Relaxed structures: P-3m1 ZrSe2(0001) on P63/mmc WSe2(0001)

3 cells of ZrSe2(0001) on 4 of WSe2(0001), with [01-10] along [11-20]; the film is strained by +0.4% and +0.4% in the plane and +0.2% along its normal. The learned potential PET-MAD placed the film on the substrate, for up to three pairs of terminations. DFT then relaxed up to 6 Å on each side of the interface, with the rest of the substrate held and the rest of the film rigid, and the same atoms of each slab alone.

The interface (56 Se, 16 W and 12 Zr atoms), relaxed in r2SCAN+rVV10:
84
Lattice="6.5986 0 0 -3.2993 5.7146 0 0 0 61.44" pbc="T T F"
Se 1.656 0.946 6.685
Se 4.955 0.946 6.685
Se 0.006 3.803 6.685
Se 3.306 3.803 6.685
W 0.004 1.898 8.349
W 3.303 1.898 8.349
W -1.646 4.755 8.349
W 1.653 4.755 8.349
Se 1.653 0.945 10.009
Se 4.953 0.945 10.009
Se 0.004 3.803 10.009
Se 3.303 3.803 10.009
Se 0 1.905 13.325
Se 3.299 1.905 13.325
Se -1.65 4.762 13.325
Se 1.65 4.762 13.325
W 1.65 0.952 14.991
W 4.949 0.952 14.991
W 0 3.81 14.991
W 3.299 3.81 14.991
Se 0 1.905 16.657
Se 3.299 1.905 16.657
Se -1.65 4.762 16.657
Se 1.65 4.762 16.657
Se 1.65 0.952 19.867
Se 4.949 0.952 19.867
Se 0 3.81 19.867
Se 3.299 3.81 19.867
W 0 1.905 21.533
W 3.299 1.905 21.533
W -1.65 4.762 21.533
W 1.65 4.762 21.533
Se 1.65 0.952 23.199
Se 4.949 0.952 23.199
Se 0 3.81 23.199
Se 3.299 3.81 23.199
Se -0.04 1.918 26.471
Se 3.265 1.918 26.471
Se -1.684 4.779 26.471
Se 1.614 4.771 26.471
W 1.612 0.972 28.137
W 4.91 0.962 28.138
W -0.038 3.822 28.136
W 3.267 3.821 28.137
Se -0.045 1.917 29.802
Se 3.265 1.918 29.809
Se -1.685 4.786 29.796
Se 1.616 4.767 29.797
Se 4.596 0.052 33.202
Se 1.302 1.946 33.197
Se -2.003 3.842 33.203
Zr 2.399 0.043 34.757
Zr -0.902 1.946 34.765
Zr 2.399 3.85 34.754
Se 0.2 0.041 36.316
Se 3.495 1.948 36.32
Se 0.201 3.854 36.315
Se 4.593 0.041 39.353
Se 1.294 1.946 39.353
Se -2.006 3.851 39.353
Zr 2.397 0.043 40.917
Zr -0.902 1.948 40.917
Zr 2.397 3.853 40.917
Se 0.195 0.043 42.479
Se 3.494 1.948 42.479
Se 0.195 3.853 42.479
Se 4.593 0.041 45.556
Se 1.294 1.946 45.556
Se -2.006 3.851 45.556
Zr 2.397 0.043 47.12
Zr -0.902 1.948 47.12
Zr 2.397 3.853 47.12
Se 0.195 0.043 48.682
Se 3.494 1.948 48.682
Se 0.195 3.853 48.682
Se 4.591 0.046 51.706
Se 1.292 1.951 51.706
Se -2.008 3.856 51.706
Zr 2.392 0.039 53.257
Zr -0.907 1.944 53.257
Zr 2.392 3.849 53.257
Se 0.194 0.047 54.812
Se 3.494 1.952 54.812
Se 0.194 3.857 54.812

The strained slab of P-3m1 ZrSe2(0001) alone (24 Se and 12 Zr atoms), relaxed in r2SCAN+rVV10:
36
Lattice="6.5986 0 0 -3.2993 5.7146 0 0 0 35.84" pbc="T T F"
Se 4.579 0.05 7.134
Se 1.28 1.954 7.132
Se -2.018 3.859 7.131
Zr 2.378 0.043 8.689
Zr -0.921 1.948 8.688
Zr 2.379 3.853 8.688
Se 0.183 0.051 10.239
Se 3.483 1.956 10.239
Se 0.183 3.861 10.239
Se 4.584 0.036 13.251
Se 1.285 1.941 13.251
Se -2.015 3.846 13.251
Zr 2.388 0.039 14.815
Zr -0.912 1.944 14.815
Zr 2.388 3.848 14.815
Se 0.185 0.039 16.377
Se 3.485 1.944 16.377
Se 0.185 3.849 16.377
Se 4.584 0.036 19.454
Se 1.285 1.941 19.454
Se -2.015 3.846 19.454
Zr 2.388 0.039 21.017
Zr -0.912 1.944 21.017
Zr 2.388 3.848 21.017
Se 0.185 0.039 22.579
Se 3.485 1.944 22.579
Se 0.185 3.849 22.579
Se 4.582 0.042 25.603
Se 1.282 1.947 25.603
Se -2.017 3.852 25.603
Zr 2.383 0.035 27.154
Zr -0.916 1.939 27.154
Zr 2.383 3.844 27.154
Se 0.185 0.043 28.709
Se 3.484 1.948 28.709
Se 0.185 3.853 28.709
